Relaxed structures: IrLa on amorphous HfSiO4

The learned potential PET-MAD made the oxide and the electrode by melting and quenching. DFT then relaxed the atoms toward forces of 0.1 eV/Å.

A periodic stack of oxide and electrode (Hf19Ir24La23O76Si19), relaxed in r2SCAN:
161
Lattice="10.5 0 0 0 10.5 0 0 0 25.5868" pbc="T T T"
Si 4.328 5.468 0.055
Si 9.418 6.609 0.114
O 6.29 0.999 0.251
Hf 5.802 3.091 0.259
O 9.031 8.188 0.446
Si 1.865 6.915 0.535
O 9.411 0.595 0.625
O 5.534 6.355 0.648
O 6.079 8.944 0.72
O 3.971 10.49 0.687
O 3.994 4.208 1.077
O 1.896 8.453 1.081
Si 5.496 10.39 1.193
Hf 2.183 0.078 1.462
O 9.138 5.938 1.592
Si 5.733 7.615 1.639
O 0.556 3.702 1.894
O 2.125 6.058 1.934
O 6.445 3.718 2.033
Si 9.409 0.732 2.248
Hf 2.399 3.731 2.371
O 4.41 7.929 2.494
O 2.622 1.734 2.57
O 6.987 7.41 2.605
O 8.54 9.943 2.715
O 5.624 0.136 2.758
O 0.454 0.383 2.766
O 8.95 2.174 2.777
Hf 9.305 4.163 2.776
Hf 8.796 8.023 2.752
Hf 2.526 7.592 3.212
O 2.772 9.64 3.387
O 0.47 7.903 3.54
Si 6.245 4.21 3.579
O 5.3 5.554 3.719
O 7.728 4.559 4.127
O 10.379 4.998 4.218
O 2.641 4.037 4.265
O 5.548 3.024 4.426
Hf 4.929 9.821 4.418
Hf 1.673 0.533 4.535
O 3.291 6.817 4.85
O 8.822 8.117 4.782
Si 4.91 6.511 5.001
O 5.507 8.034 5.143
Si 10.399 8.21 5.072
O 3.539 0.564 5.363
O 1.248 2.192 5.492
O 6.08 0.282 5.629
O 0.584 9.616 5.566
Si 2.223 3.49 5.737
Si 0.011 5.316 5.78
Hf 5.159 2.016 6.042
O 0.322 6.94 6.017
O 5.493 5.745 6.311
O 1.35 4.666 6.472
O 3.513 3.14 6.635
O 9.294 4.757 6.648
Hf 7.275 4.804 6.907
O 6.405 2.999 7.253
La 6.516 8.2 7.903
La 9.842 0.426 8.137
La 1.46 7.213 8.441
La 4.464 4.754 8.742
La 3.091 0.229 8.945
Ir 7.416 5.744 9.161
La 10.116 4.226 9.265
La 6.322 1.715 9.632
Ir 9.484 7.657 9.678
Ir 3.77 7.249 10.004
Ir 8.068 9.804 10.038
Ir 1.177 1.943 10.085
Ir 0.538 9.678 10.119
Ir 5.482 9.268 10.204
Ir 2.181 4.591 10.32
Ir 3.843 2.417 10.784
Ir 6.943 4.104 11.15
Ir 8.994 5.721 11.296
La 9.146 1.618 11.806
Ir 4.344 4.799 11.841
La 1.706 6.98 11.93
La 6.073 6.993 12.05
La 3.814 10.256 12.328
Ir 0.996 0.28 12.448
Ir 6.902 10.129 12.486
La 9.328 8.614 12.68
La 2.046 2.924 13.194
La 6.084 2.652 13.343
La 9.468 5.047 14.05
Ir 3.662 8.206 14.489
Ir 10.158 1.689 14.594
Ir 1.305 7 14.745
Ir 5.295 0.231 14.754
La 4 5.357 14.797
Ir 6.563 8.163 14.758
Ir 6.754 5.532 15.309
La 1.605 10.178 15.282
Ir 9.143 7.5 15.398
La 8.137 10.463 15.414
Ir 8.097 3.164 15.648
Ir 3.625 1.936 15.688
Ir 1.651 4.17 16.206
La 4.769 8.909 16.806
La 5.983 2.506 17.03
La 1.054 6.672 17.328
La 7.809 6.34 17.435
La 10.239 2.786 17.522
Si 2.891 2.886 17.679
O 3.218 7.698 18.374
O 4.21 3.298 18.724
O 1.929 2.12 18.908
O 4.715 0.599 19.606
Si 3.367 6.93 19.734
O 7.057 2.511 19.792
O 2.075 5.922 19.938
O 4.811 6.229 20.005
Hf 5.099 2.454 20.298
O 10.004 1.976 20.397
Hf 1.431 1.801 20.8
O 3.246 7.965 21.061
Hf 4.115 10.043 21.107
O 8.225 10.32 21.244
Hf 8.2 1.805 21.262
Si 1.436 5.272 21.309
O 1.984 10.331 21.344
O 6.974 5.546 21.409
Si 5.402 5.718 21.447
O 5.888 9.072 21.356
O 1.778 3.715 21.475
O 10.399 5.665 21.491
O 3.559 1.915 21.628
O 4.788 4.212 21.616
Si 7.406 9.11 21.937
O 6.164 1.548 22.049
O 8.289 7.763 21.989
Hf 8.652 5.857 22.403
O 2.406 5.84 22.512
O 8.592 3.557 22.591
O 4.804 6.696 22.642
Si 3.257 7.225 22.6
O 1.107 1.634 22.971
Hf 3.579 3.414 23.088
O 4.056 10.29 23.16
Hf 1.814 10.148 23.368
O 2.518 8.269 23.522
O 7.175 9.497 23.582
Hf 5.76 0.604 23.691
O 8.335 1.267 23.684
O 10.474 9.562 23.803
Si 8.65 2.827 24.058
O 4.64 2.179 24.296
O 4.915 4.596 24.416
O 8.694 6.045 24.38
Si 1.06 2.329 24.455
O 2.152 3.498 24.5
O 10.105 2.943 24.759
Hf 8.879 9.903 24.765
O 7.517 3.417 25.029
O 3.111 6.418 25.204
O 1.568 0.963 25.276
O 0.51 6.531 25.375

A periodic stack of oxide and electrode (Hf19Ir24La23O76Si19), relaxed in r2SCAN:
161
Lattice="10.5 0 0 0 10.5 0 0 0 26.1481" pbc="T T T"
O 9.318 3.1 0.008
O 4.046 9.139 0.045
O 1.884 2.632 0.219
Si 9.016 8.065 0.352
O 8.513 9.629 0.472
O 1.596 10.247 0.609
O 4.421 1.095 0.745
O 5.902 7.13 0.67
Hf 7.66 3.547 0.907
Hf 0.236 3.94 1.024
O 7.381 1.463 1.445
O 2.923 7.148 1.433
Hf 2.25 1.247 1.632
Si 7.773 10.375 1.68
O 8.749 7.419 1.805
Hf 4.852 8.222 1.871
O 8.922 4.548 2.061
O 6.264 9.842 2.115
O 0.721 5.723 2.223
O 0.551 2.357 2.343
Hf 5.471 1.561 2.539
O 6.119 3.531 2.52
Si 1.897 6.752 2.653
O 3.548 9.606 2.749
O 3.55 2.097 2.965
O 1.234 8.224 3.007
O 8.798 10.299 2.982
Hf 9.294 6.233 3.254
O 1.523 0.319 3.539
O 4.99 7.017 3.528
Si 2.233 9.364 3.682
Hf 5.836 4.886 4.139
O 7.573 5.908 4.143
O 2.514 6.22 4.056
Hf 0.026 1.639 4.172
Si 8.886 9.555 4.449
O 5.514 1.318 4.477
O 8.724 2.381 4.544
O 9.16 7.952 4.544
O 3.976 4.169 4.705
O 10.327 5.21 4.854
Hf 3.514 2.196 5.084
O 1.435 2.735 5.071
O 2.685 8.858 5.131
O 7.399 9.526 5.119
O 9.97 10.437 5.258
Hf 4.008 7.329 5.361
O 6.59 3.689 5.556
Hf 2.01 4.79 5.554
Hf 7.247 7.496 5.823
Si 7.876 2.773 5.866
O 5.689 6.133 5.903
Hf 5.886 0.088 6.194
O 5.364 8.604 6.214
Si 9.701 5.133 6.373
O 3.982 0.849 6.451
O 8.968 3.688 6.746
O 3.09 6.106 6.679
O 7.355 1.529 6.771
O 8.707 6.303 6.831
O 0.628 5.067 7.176
La 4.908 4.423 7.826
La 9.856 9.208 8.011
La 0.577 2.767 8.384
La 3.424 0.731 8.803
La 2.083 6.466 9.103
La 5.769 8.312 9.109
La 7.335 1.221 9.401
La 8.358 5.79 9.708
Ir 10.494 0.312 9.937
Ir 2.408 3.833 10.222
Ir 4.832 5.11 10.306
Ir 4.713 2.486 10.584
Ir 10.458 8.078 10.599
Ir 8.059 9.002 10.569
Ir 2.167 9.348 10.636
Ir 9.818 3.044 10.699
Ir 7.122 3.56 10.875
Ir 0.27 5.517 11.106
Ir 4.676 10.136 11.063
Ir 3.958 7.464 11.197
La 2.151 1.682 11.938
La 9.382 0.232 12.595
La 6.154 8.244 12.693
La 2.469 5.344 12.938
La 5.784 1.378 13.274
La 5.853 4.883 13.329
La 9.59 3.695 13.38
La 9.52 7.259 13.474
La 2.639 9.061 13.624
Ir 1.981 2.729 14.542
Ir 7.545 9.392 15.047
Ir 8.319 1.308 15.059
Ir 10.229 9.405 15.176
Ir 3.651 0.675 15.336
Ir 4.433 3.227 15.251
Ir 6.806 6.688 15.284
Ir 7.394 3.663 15.403
Ir 3.989 6.43 15.438
Ir 1.289 7.247 15.438
Ir 5.086 8.753 15.457
Ir 9.293 5.385 15.628
La 0.542 1.227 16.248
La 1.583 4.772 16.523
La 5.944 0.867 16.872
La 8.759 7.762 17.127
La 5.692 4.747 17.257
La 3.011 8.579 17.252
O 0.531 4.364 19.012
O 8.519 3.578 19.186
O 7.801 8.933 19.299
O 6.021 2.765 19.419
O 2.959 3.023 19.392
O 8.739 6.237 19.395
O 5.639 0.123 19.488
Si 9.511 4.792 19.599
O 8.018 1.076 20.008
Si 7.099 10.222 20.045
Si 7.513 2.636 20.059
Si 1.694 3.761 20.081
Hf 4.359 1.792 20.343
Hf 7.769 7.487 20.795
O 2.245 5.071 20.854
O 0.939 2.705 21.07
O 9.83 4.785 21.172
O 1.949 7.66 21.423
O 6.095 6.729 21.503
O 7.65 3.166 21.585
O 7.157 9.486 21.569
O 5.535 1.302 22.017
Si 2.16 6.174 22.024
O 3.262 2.299 22.08
O 9.065 7.07 22.183
O 1.353 0.439 22.43
Si 1.642 2.006 22.358
Hf 2.481 9.291 22.403
Si 9.755 5.633 22.535
O 4.433 9.03 22.576
O 3.664 6.104 22.724
O 5.842 4.542 22.842
Si 5.29 6.124 22.79
Si 7.38 3.789 23.047
O 0.833 5.817 22.963
Hf 5.87 10.144 23.062
O 8.632 4.777 23.422
Hf 4.775 2.657 23.521
O 1.275 2.786 23.736
O 6.799 2.681 24.077
O 5.837 6.759 24.176
O 2.108 8.629 24.162
O 4.203 0.814 24.299
O 3.55 3.746 24.611
Si 1.994 3.547 24.99
O 6.184 10.13 25.066
O 8.102 7.293 25.39
O 1.155 4.793 25.583
Si 6.686 6.508 25.562
Si 4.725 0.03 25.671
O 6.896 4.932 25.878
O 0.065 7.928 26.123
Hf 1.95 8.487 26.078
